Relaxed structures from a DFT study of gaseous CF3COMe; name: 1,1,1-trifluoroacetone

They can include metastable forms and fragments. An ion may have rearranged or come apart. Learned potentials proposed many of the starting structures.

The neutral form of the molecule with SMILES CC(=O)C(F)(F)F (3 C, 3 F, 3 H and 1 O atoms, singlet), relaxed in ωB97X-D3(BJ):
10
pbc="F F F"
C 1.262 0.022 -0.397
C 0.189 0.058 0.654
O 0.37 0.16 1.833
C -1.266 -0.045 0.114
F -2.162 -0.101 1.089
F -1.4 -1.144 -0.653
F -1.541 1.024 -0.657
H 1.086 0.804 -1.139
H 1.23 -0.937 -0.92
H 2.232 0.159 0.076

The cation of the molecule with SMILES CC(=O)C(F)(F)F (3 C, 3 F, 3 H and 1 O atoms, charge +1, doublet), relaxed in ωB97X-D3(BJ):
10
pbc="F F F"
C -1.355 0.201 -0.151
C -0.183 0.118 0.768
O 0.061 0.205 1.891
C 1.395 -0.245 -0.221
F 1.066 -1.266 -0.947
F 1.56 0.849 -0.896
F 2.319 -0.483 0.639
H -1.567 -0.814 -0.501
H -1.105 0.833 -1.005
H -2.191 0.603 0.423

The anion of the molecule with SMILES CC(=O)C(F)(F)F (3 C, 3 F, 3 H and 1 O atoms, charge -1, doublet), relaxed in ωB97X-D3(BJ):
10
pbc="F F F"
C 1.13 -0.367 -0.584
C 0.296 0.098 0.592
O 0.609 -0.256 1.79
C -1.115 0.425 0.301
F -1.729 1.139 1.277
F -1.979 -0.679 0.124
F -1.298 1.129 -0.866
H 0.834 0.1 -1.528
H 1.071 -1.463 -0.713
H 2.182 -0.128 -0.393

The neutral form of the molecule with SMILES CC(=O)[C](F)F (3 C, 2 F, 3 H and 1 O atoms, doublet), relaxed in ωB97X-D3(BJ):
9
pbc="F F F"
C -1.161 0.061 -0.118
C 0.155 -0.36 0.495
O 0.252 -1.079 1.485
C 1.34 0.127 -0.137
F 1.327 0.901 -1.2
F 2.548 -0.144 0.27
H -1.29 1.144 -0.049
H -1.209 -0.213 -1.174
H -1.962 -0.436 0.428

The cation of the molecule with SMILES CC(=O)[C](F)F (3 C, 2 F, 3 H and 1 O atoms, charge +1, singlet), relaxed in ωB97X-D3(BJ):
9
pbc="F F F"
C -1.199 0.05 -0.106
C 0.07 -0.39 0.525
O 0.312 -1.075 1.458
C 1.408 0.163 -0.178
F 1.417 0.924 -1.167
F 2.521 -0.161 0.258
H -1.279 1.142 -0.06
H -1.22 -0.246 -1.16
H -2.03 -0.407 0.43

The anion of the molecule with SMILES CC(=O)[C](F)F (3 C, 2 F, 3 H and 1 O atoms, charge -1, singlet), relaxed in ωB97X-D3(BJ):
9
pbc="F F F"
C -1.14 0.103 -0.111
C 0.197 -0.212 0.561
O 0.17 -0.635 1.77
C 1.303 -0.028 -0.198
F 1.343 0.468 -1.484
F 2.587 -0.216 0.212
H -1.657 0.861 0.487
H -1.044 0.46 -1.14
H -1.759 -0.801 -0.098

The neutral form of the molecule with SMILES [CH2]C(=O)C(F)(F)F (3 C, 3 F, 2 H and 1 O atoms, doublet), relaxed in ωB97X-D3(BJ):
9
pbc="F F F"
C -1.409 -0.088 -0.218
C -0.228 0.594 0.195
O -0.213 1.733 0.636
C 1.098 -0.196 0.067
F 1.274 -0.612 -1.202
F 2.148 0.532 0.419
F 1.06 -1.295 0.845
H -2.355 0.431 -0.139
H -1.374 -1.1 -0.603

The cation of the molecule with SMILES [CH2]C(=O)C(F)(F)F (3 C, 3 F, 2 H and 1 O atoms, charge +1, singlet), relaxed in ωB97X-D3(BJ):
9
pbc="F F F"
C -1.552 -0.017 0
C -0.139 0.005 0.222
O -0.691 0.037 1.321
C 1.348 0.007 -0.218
F 1.538 -1.095 -0.916
F 1.519 1.082 -0.962
F 2.106 0.036 0.851
H -2.055 -0.971 -0.117
H -2.074 0.918 -0.181

The anion of the molecule with SMILES [CH2]C(=O)C(F)(F)F (3 C, 3 F, 2 H and 1 O atoms, charge -1, singlet), relaxed in ωB97X-D3(BJ):
9
pbc="F F F"
C -1.42 0.205 -0.052
C -0.29 -0.31 0.526
O -0.132 -1.006 1.566
C 1.046 0.002 -0.197
F 1.708 -1.13 -0.549
F 0.948 0.73 -1.344
F 1.901 0.697 0.596
H -1.38 0.79 -0.961
H -2.381 0.022 0.417
